Relaxed surfaces of Ca3Mn4Mg21O32 (Cmmm)

Miller indices refer to the conventional cell with roughly a = 12.2 Å, b = 11.9 Å, c = 8.5 Å. A slab's termination, or an adsorbate's site, needn't be the most stable one. Unless it was free, the lattice is the bulk crystal's, which may come from another functional.

A (001) slab (6 Ca, 42 Mg, 8 Mn and 64 O atoms), relaxed in r2SCAN+U with the first 60 atoms held:
120
Lattice="8.5129 0 0 -0.1917 8.5108 0 0 0 30.139" pbc="T T F"
O 6.35 2.115 11.771
O 1.971 6.396 11.771
O 0 0 11.934
Mg 2.102 0.015 11.934
O 4.256 0 11.873
Mg -0.032 2.102 11.934
O -0.096 4.255 11.873
Mg 8.354 6.409 11.934
Mg 6.219 8.496 11.934
Mg 4.218 2.123 11.97
Mg 6.294 4.246 11.97
Mg 2.027 4.265 11.97
O 4.161 4.255 12.05
Mg 4.103 6.388 11.97
O 2.085 2.132 12.165
O 6.236 6.378 12.165
Mg 0 0 14.101
Ca 4.256 0 14.101
O 2.03 0.212 14.101
O 0.166 2.035 14.101
Mn 2.08 2.127 14.101
O 3.996 2.207 14.101
O 2.116 4.045 14.101
Ca -0.096 4.255 14.101
Mg 4.161 4.255 14.101
O 6.205 4.466 14.101
O 4.325 6.304 14.101
Mn 6.242 6.384 14.101
O 8.155 6.476 14.101
O 6.291 8.299 14.101
O 2.085 2.132 16.038
O 6.236 6.378 16.038
Mg 4.218 2.123 16.232
Mg 6.294 4.246 16.232
Mg 2.027 4.265 16.232
O 4.161 4.255 16.153
Mg 4.103 6.388 16.232
O 0 0 16.268
Mg 2.102 0.015 16.268
O 4.256 0 16.33
Mg -0.032 2.102 16.268
O -0.096 4.255 16.33
Mg 8.354 6.409 16.268
Mg 6.219 8.496 16.268
O 6.35 2.115 16.431
O 1.971 6.396 16.431
Mg 0 0 18.365
Mg 4.256 0 18.365
O 6.41 0.177 18.365
O 4.452 2.03 18.365
Mn 6.371 2.094 18.365
O 8.289 2.099 18.365
O 6.392 4.014 18.365
Mg -0.096 4.255 18.365
Ca 4.161 4.255 18.365
O 1.93 4.497 18.365
O 0.032 6.412 18.365
Mn 1.95 6.417 18.365
O 3.869 6.48 18.365
O 1.912 8.334 18.365
O 2.082 2.13 7.541
O 6.239 6.381 7.541
O 4.161 4.255 7.58
O 4.256 0 7.739
O -0.096 4.255 7.739
O 0 0 7.781
Mg 2.113 0.092 7.821
Mg 0.045 2.115 7.821
Mg 4.136 2.1 7.754
Mg 2.006 4.182 7.754
Mg 6.315 4.328 7.754
Mg 4.185 6.411 7.754
Mg 8.277 6.396 7.821
Mg 6.208 8.419 7.821
O 6.356 2.109 7.867
O 1.965 6.402 7.867
Mg 0 0 9.849
Mg 4.256 0 9.833
O 4.454 2.028 9.84
Mn 6.369 2.096 9.83
O 6.394 4.012 9.84
Mg -0.096 4.255 9.833
Ca 4.161 4.255 9.817
O 1.927 4.499 9.84
Mn 1.952 6.415 9.83
O 3.867 6.483 9.84
O 6.402 0.181 9.858
O 8.285 2.107 9.858
O 0.037 6.404 9.858
O 1.919 8.33 9.858
O 6.35 2.115 20.291
O 1.971 6.396 20.291
O 0 0 20.426
O 4.256 0 20.467
Mg 6.381 0.016 20.458
Mg 4.256 2.097 20.507
Mg 8.449 2.131 20.458
Mg 6.321 4.209 20.507
O -0.096 4.255 20.467
Mg 2 4.302 20.507
Mg -0.128 6.38 20.458
Mg 4.065 6.414 20.507
Mg 1.94 8.495 20.458
O 2.093 2.14 20.581
O 4.161 4.255 20.558
O 6.229 6.37 20.581
Mn 2.079 2.127 22.402
Mn 6.242 6.384 22.402
Mg 0 0 22.504
O 2.038 0.256 22.529
O 0.21 2.044 22.529
O 8.111 6.467 22.529
O 6.283 8.255 22.529
O 3.947 2.204 22.573
O 2.115 3.996 22.573
Mg 4.161 4.255 22.571
O 6.207 4.515 22.573
O 4.374 6.307 22.573
Ca 4.257 0 22.909
Ca -0.096 4.255 22.909

A (110) slab (6 Ca, 42 Mg, 8 Mn and 64 O atoms), relaxed in r2SCAN+U with the first 60 atoms held:
120
Lattice="8.5129 0 0 0 8.5278 0 0 0 30.2342" pbc="T T F"
O 1.912 0 11.83
O 6.291 4.264 11.795
Mg 4.065 0 12.007
Mg 8.321 0 12.007
O 4.065 2.035 12.007
Mg 1.911 2.097 12.022
Mg 6.219 2.097 11.992
O 8.321 2.097 12.007
Ca 4.065 4.264 12.007
Mg 8.321 4.264 12.007
Mg 1.911 6.431 12.022
Mg 6.219 6.431 11.992
O 8.321 6.431 12.007
O 4.065 6.493 12.007
O 6.218 0 12.183
O 1.839 4.264 12.218
O 4.26 0 14.037
O 8.487 4.264 14.041
Mn 6.18 0 14.1
O 8.097 0 14.105
O 6.159 1.934 14.121
Mg 4.027 2.133 14.129
Mg 8.289 2.097 14.109
O 1.893 2.327 14.139
Mn 1.888 4.264 14.134
O 1.893 6.201 14.139
Mg 4.027 6.395 14.129
Mg 8.289 6.431 14.109
O 6.159 6.594 14.121
O 3.805 4.264 14.213
O 6.2 0 16.021
O 1.925 4.264 16.052
Ca 3.969 0 16.262
Mg 8.225 0 16.262
O 8.225 2.035 16.262
Mg 1.835 2.133 16.272
Mg 6.103 2.133 16.252
O 3.969 2.212 16.262
Mg 3.969 4.264 16.262
Ca 8.225 4.264 16.262
O 3.969 6.316 16.262
Mg 1.835 6.395 16.272
Mg 6.103 6.395 16.252
O 8.225 6.493 16.262
O 1.738 0 16.503
O 6.013 4.264 16.472
O 4.133 4.264 18.311
Mn 1.758 0 18.424
O 8.353 0 18.419
O 1.779 1.934 18.403
Mg 3.911 2.133 18.395
Mg 8.162 2.097 18.415
O 6.045 2.327 18.385
Mn 6.05 4.264 18.39
O 6.045 6.201 18.385
Mg 3.911 6.395 18.395
Mg 8.162 6.431 18.415
O 1.779 6.594 18.403
O 3.678 0 18.487
O 7.964 4.264 18.483
Ca 4.103 0 7.493
O 6.326 0 7.503
O 2.079 4.264 7.492
Ca 8.377 4.264 7.505
O 8.359 2.045 7.849
O 4.099 2.21 7.825
Mg 4.067 4.264 7.828
O 4.099 6.318 7.825
O 8.359 6.483 7.849
O 1.87 0 7.939
Mg 8.307 0 7.886
Mg 6.239 2.007 7.919
Mg 1.977 2.26 7.938
O 6.153 4.264 7.891
Mg 1.977 6.268 7.938
Mg 6.239 6.521 7.919
O 4.325 4.264 9.825
O 0.025 0 9.945
Mn 1.942 0 9.905
O 3.854 0 9.903
O 1.957 1.932 9.938
Mg 4.096 2.091 9.892
Mg 8.347 2.141 9.918
O 6.218 2.332 9.919
Mn 6.234 4.264 9.868
O 8.142 4.264 9.897
O 6.218 6.196 9.919
Mg 4.096 6.437 9.892
Mg 8.347 6.387 9.918
O 1.957 6.596 9.938
O 1.725 0 20.338
O 6.103 4.264 20.304
Mg 3.838 0 20.534
Mg 8.16 0 20.518
O 3.876 2.033 20.511
Mg 1.726 2.083 20.525
Mg 6.032 2.119 20.492
O 8.133 2.105 20.496
Mg 8.109 4.264 20.529
Mg 1.726 6.445 20.525
Mg 6.032 6.409 20.492
O 8.133 6.423 20.496
O 3.876 6.495 20.511
O 6.014 0 20.624
Ca 3.909 4.264 20.576
O 1.641 4.264 20.683
Mn 5.997 0 22.455
Mn 1.688 4.264 22.518
O 4.113 0 22.617
O 7.867 0 22.579
O 5.988 1.882 22.558
Mg 8.108 2.129 22.597
O 1.71 2.37 22.575
O 8.328 4.264 22.608
O 1.71 6.158 22.575
Mg 8.108 6.399 22.597
O 5.988 6.646 22.558
Mg 3.835 2.081 22.656
Mg 3.835 6.447 22.656
O 3.535 4.264 22.802
